Relaxed structures: amorphous Mg0.5Y0.5O1.07N0.12 on 4H-SiC

The learned potential PET-MAD made the insulator by melting and quenching. DFT then relaxed each cell, the stacks only partly.

A periodic stack with two interfaces, and hydrogen caps where the channel is cut (C120H24Mg25N7O64Si120Y25), relaxed in r2SCAN:
385
Lattice="9.2284 5.328 0 -9.2284 5.328 0 0 0 46.9606" pbc="T T T"
Si 1.553 2.649 0.025
Si -6.22 5.366 0.014
Si 4.612 7.96 0.065
Si -0.011 10.648 0.109
Si 3.059 5.349 0.371
C -1.557 4.434 0.537
C -3.086 7.083 0.545
C 0.02 7.096 0.511
C -4.664 4.428 0.602
C 1.515 4.442 0.612
C 4.6 4.429 0.6
C 6.16 7.074 0.632
C -1.579 9.742 0.6
C 0.003 1.79 0.653
C 3.078 1.795 0.656
C 3.065 7.113 0.682
C 1.522 9.766 0.673
Si -0.002 7.105 2.448
Si -3.065 1.769 2.513
Si 0.002 1.778 2.521
Si -4.619 4.444 2.489
Si -1.547 4.447 2.462
Si 4.622 4.434 2.545
Si -6.148 7.099 2.519
Si -3.075 7.091 2.453
Si -1.548 9.758 2.494
Si 1.536 9.762 2.52
Si 1.525 4.44 2.55
Si 3.069 7.114 2.564
C -1.538 0.888 3.142
C 1.538 0.888 3.142
C -6.152 3.552 3.142
C -3.076 3.552 3.142
C 0 3.552 3.142
C 3.076 3.552 3.142
C 6.152 3.552 3.142
C -4.614 6.216 3.142
C -1.538 6.216 3.142
C 1.538 6.216 3.142
C 4.614 6.216 3.142
C 0 8.88 3.142
Si -1.538 0.888 5.036
Si 1.538 0.888 5.036
Si -6.152 3.552 5.036
Si -3.076 3.552 5.036
Si 0 3.552 5.036
Si 3.076 3.552 5.036
Si 6.152 3.552 5.036
Si -4.614 6.216 5.036
Si -1.538 6.216 5.036
Si 1.538 6.216 5.036
Si 4.614 6.216 5.036
Si 0 8.88 5.036
C -3.076 1.776 5.666
C 0 1.776 5.666
C 3.076 1.776 5.666
C -7.69 4.44 5.666
C -4.614 4.44 5.666
C -1.538 4.44 5.666
C 1.538 4.44 5.666
C 4.614 4.44 5.666
C 7.69 4.44 5.666
C -3.076 7.104 5.666
C 0 7.104 5.666
C 3.076 7.104 5.666
Si -3.076 1.776 7.554
Si 0 1.776 7.554
Si 3.076 1.776 7.554
Si -7.69 4.44 7.554
Si -4.614 4.44 7.554
Si -1.538 4.44 7.554
Si 1.538 4.44 7.554
Si 4.614 4.44 7.554
Si 7.69 4.44 7.554
Si -3.076 7.104 7.554
Si 0 7.104 7.554
Si 3.076 7.104 7.554
C 0 0 8.178
C -4.614 2.664 8.178
C -1.538 2.664 8.178
C 1.538 2.664 8.178
C 4.614 2.664 8.178
C -6.152 5.328 8.178
C -3.076 5.328 8.178
C 0 5.328 8.178
C 3.076 5.328 8.178
C 6.152 5.328 8.178
C -1.538 7.992 8.178
C 1.538 7.992 8.178
Si 0 0 10.071
Si -4.614 2.664 10.071
Si -1.538 2.664 10.071
Si 1.538 2.664 10.071
Si 4.614 2.664 10.071
Si -6.152 5.328 10.071
Si -3.076 5.328 10.071
Si 0 5.328 10.071
Si 3.076 5.328 10.071
Si 6.152 5.328 10.071
Si -1.538 7.992 10.071
Si 1.538 7.992 10.071
C -3.076 1.776 10.702
C 0 1.776 10.702
C 3.076 1.776 10.702
C -7.69 4.44 10.702
C -4.614 4.44 10.702
C -1.538 4.44 10.702
C 1.538 4.44 10.702
C 4.614 4.44 10.702
C 7.69 4.44 10.702
C -3.076 7.104 10.702
C 0 7.104 10.702
C 3.076 7.104 10.702
H -3.076 1.776 11.772
H 0 1.776 11.772
H 3.076 1.776 11.772
H -7.69 4.44 11.772
H -4.614 4.44 11.772
H -1.538 4.44 11.772
H 1.538 4.44 11.772
H 4.614 4.44 11.772
H 7.69 4.44 11.772
H -3.076 7.104 11.772
H 0 7.104 11.772
H 3.076 7.104 11.772
H -3.076 1.776 15.632
H 0 1.776 15.632
H 3.076 1.776 15.632
H -7.69 4.44 15.632
H -4.614 4.44 15.632
H -1.538 4.44 15.632
H 1.538 4.44 15.632
H 4.614 4.44 15.632
H 7.69 4.44 15.632
H -3.076 7.104 15.632
H 0 7.104 15.632
H 3.076 7.104 15.632
C -3.076 1.776 16.702
C 0 1.776 16.702
C 3.076 1.776 16.702
C -7.69 4.44 16.702
C -4.614 4.44 16.702
C -1.538 4.44 16.702
C 1.538 4.44 16.702
C 4.614 4.44 16.702
C 7.69 4.44 16.702
C -3.076 7.104 16.702
C 0 7.104 16.702
C 3.076 7.104 16.702
Si 0 0 17.333
Si -4.614 2.664 17.333
Si -1.538 2.664 17.333
Si 1.538 2.664 17.333
Si 4.614 2.664 17.333
Si -6.152 5.328 17.333
Si -3.076 5.328 17.333
Si 0 5.328 17.333
Si 3.076 5.328 17.333
Si 6.152 5.328 17.333
Si -1.538 7.992 17.333
Si 1.538 7.992 17.333
C 0 0 19.227
C -4.614 2.664 19.227
C -1.538 2.664 19.227
C 1.538 2.664 19.227
C 4.614 2.664 19.227
C -6.152 5.328 19.227
C -3.076 5.328 19.227
C 0 5.328 19.227
C 3.076 5.328 19.227
C 6.152 5.328 19.227
C -1.538 7.992 19.227
C 1.538 7.992 19.227
Si -3.076 1.776 19.85
Si 0 1.776 19.85
Si 3.076 1.776 19.85
Si -7.69 4.44 19.85
Si -4.614 4.44 19.85
Si -1.538 4.44 19.85
Si 1.538 4.44 19.85
Si 4.614 4.44 19.85
Si 7.69 4.44 19.85
Si -3.076 7.104 19.85
Si 0 7.104 19.85
Si 3.076 7.104 19.85
C -3.076 1.776 21.738
C 0 1.776 21.738
C 3.076 1.776 21.738
C -7.69 4.44 21.738
C -4.614 4.44 21.738
C -1.538 4.44 21.738
C 1.538 4.44 21.738
C 4.614 4.44 21.738
C 7.69 4.44 21.738
C -3.076 7.104 21.738
C 0 7.104 21.738
C 3.076 7.104 21.738
Si -1.538 0.888 22.369
Si 1.538 0.888 22.369
Si -6.152 3.552 22.369
Si -3.076 3.552 22.369
Si 0 3.552 22.369
Si 3.076 3.552 22.369
Si 6.152 3.552 22.369
Si -4.614 6.216 22.369
Si -1.538 6.216 22.369
Si 1.538 6.216 22.369
Si 4.614 6.216 22.369
Si 0 8.88 22.369
C -1.538 0.888 24.262
C 1.538 0.888 24.262
C -6.152 3.552 24.262
C -3.076 3.552 24.262
C 0 3.552 24.262
C 3.076 3.552 24.262
C 6.152 3.552 24.262
C -4.614 6.216 24.262
C -1.538 6.216 24.262
C 1.538 6.216 24.262
C 4.614 6.216 24.262
C 0 8.88 24.262
Si -3.075 1.782 24.928
Si -0.009 1.772 24.861
Si -4.624 4.436 24.924
Si -1.542 4.439 24.9
Si 1.54 4.45 24.864
Si 4.627 4.444 24.907
Si -6.142 7.098 24.855
Si -3.071 7.107 24.896
Si 0 7.107 24.893
Si 3.079 7.104 24.914
Si -1.537 9.762 24.906
Si 1.546 9.759 24.903
C -3.057 1.788 26.841
C -0.001 1.771 26.793
C -7.666 4.437 26.783
C -4.633 4.445 26.825
C -1.527 4.441 26.78
C 4.64 4.441 26.795
C 1.544 4.455 26.807
C -6.131 7.109 26.772
C -3.065 7.105 26.769
C 0.016 7.11 26.76
C 3.074 7.095 26.804
C -1.524 9.767 26.79
Si 1.549 2.664 27.045
Si -3.073 5.329 27.396
Si -0.021 5.358 27.417
Si -4.582 7.993 27.41
Si -1.516 7.98 27.418
Si 1.537 7.994 27.428
Si 0.03 10.622 27.403
Si -1.521 2.698 27.476
Si -6.169 5.35 27.494
Si 3.117 5.324 27.452
Si 6.183 5.326 27.457
Si 4.601 7.986 27.473
O -9.136 5.325 29.013
O -3.051 5.315 29.005
O 0.016 5.418 29.031
O -1.451 7.892 29.033
O -4.61 7.957 29.041
O -1.405 2.702 29.131
O 3.166 5.293 29.071
O 6.218 5.291 29.105
O -6.311 5.56 29.107
O 4.531 7.943 29.102
O 1.513 8.033 29.082
Mg 4.698 4.469 30.077
Mg -7.651 4.528 30.18
Mg 2.99 6.999 30.169
Mg 0.055 7.191 30.204
Y -1.395 0.819 30.418
Y -3.406 3.755 30.53
Mg -5.7 6.966 30.488
Y -2.826 6.986 30.531
Y 0.225 4.241 30.822
O 1.3 6.078 31.331
O 1.898 2.642 31.351
O -4.465 5.554 31.457
O 2.666 8.771 31.472
N 4.975 3.105 31.65
O -1.668 4.947 31.56
O -8.925 5.387 31.716
O 4.016 5.926 31.711
O -1.245 7.896 31.816
N -2.358 2.214 31.915
Y 3.16 3.996 32.631
Mg 1.08 1.485 32.813
Mg -5.515 4.612 32.795
Mg -0.428 9.334 32.856
Y 2.281 7.267 33.015
Y 5.558 6.433 33.134
Y -3.039 7.977 33.454
Y -1.921 3.946 33.597
O 0.113 2.992 33.727
O 7.087 4.656 33.798
N -4.815 2.985 33.993
O -6.621 5.917 34.02
O 2.233 5.412 34.059
O 0.735 8.471 34.22
O 4.306 3.39 34.481
O -2.15 6.02 34.587
Mg -5.72 7.166 35.315
Y -7.163 4.339 35.572
O -2.099 2.75 35.822
Y 0.059 6.945 35.786
Mg -4.131 2.485 35.91
Y 0.165 2.752 35.944
Y 7.221 4.929 35.975
Y 2.977 5.026 35.969
O 0.167 0.279 36.054
O 2.348 7.458 36.224
O 5.158 5.771 36.345
O 0.491 4.928 36.389
Mg -2.837 6.279 36.426
O -1.851 8.065 36.447
O 2.351 2.851 36.512
O -4.74 6.428 36.841
O -4.301 3.005 37.828
O -6.895 4.61 37.858
Mg -2.198 3.277 38.013
O -2.411 5.255 38.097
O 0.326 7.317 38.14
O -0.275 2.392 38.237
Mg -4.573 5.007 38.236
O 2.773 5.319 38.23
Y 0.278 0.268 38.295
O 7.422 4.894 38.272
Mg 0.762 5.308 38.272
Y 3.378 2.529 38.434
Y 2.624 7.764 38.4
Mg -1.469 8.201 38.428
Y 5.173 5.756 38.669
O 4.619 3.904 39.604
O -4.907 6.219 39.842
O 0.43 4.859 40.142
O -2.148 7.612 40.127
O -2.173 3.254 40.22
N 3.98 6.841 40.228
Y -1.686 5.469 40.269
O 0.789 0.466 40.366
O 2.289 2.731 40.363
Y 0.044 2.644 40.662
Y 2.767 4.973 40.835
Mg -3.975 7.816 40.764
Mg -6.552 6.153 40.913
Mg -3.807 2.594 41.123
Mg 0.616 9.83 41.824
Mg -1.662 7.935 41.988
O 0.254 8.003 42.11
O -1.799 5.962 42.467
O -6.846 5.205 42.595
O -3.525 8.315 42.647
O 0.23 3.084 42.843
O 8.507 5.4 42.892
O -3.55 2.989 42.979
O 2.963 4.737 43.04
Y -1.8 4.216 43.775
Mg 4.599 4.076 43.886
Y 1.01 1.087 43.993
Mg 1.423 4.1 44.038
Y 0.334 7.184 44.088
Y -5.539 3.99 44.158
Mg -3.187 7.045 44.292
Mg 6.044 7.074 44.447
Mg 7.754 4.559 44.451
N -3.318 5.185 45.085
N -1.501 7.977 45.074
O 0.102 5.179 45.173
O 6.027 5.269 45.209
N 1.892 8.129 45.172
O -1.598 2.53 45.294
O 4.596 2.746 45.282
O 1.577 2.737 45.365
O -6.388 5.536 45.363
O 4.601 7.773 45.429
O 9.158 5.361 45.468
Si -3.157 5.288 46.774
Si -1.539 7.964 46.793
Si 1.593 8.043 46.831
Si -1.537 2.637 46.932
Si -0.018 5.312 46.866
Si 6.128 5.312 46.925
Si -4.634 7.963 46.903
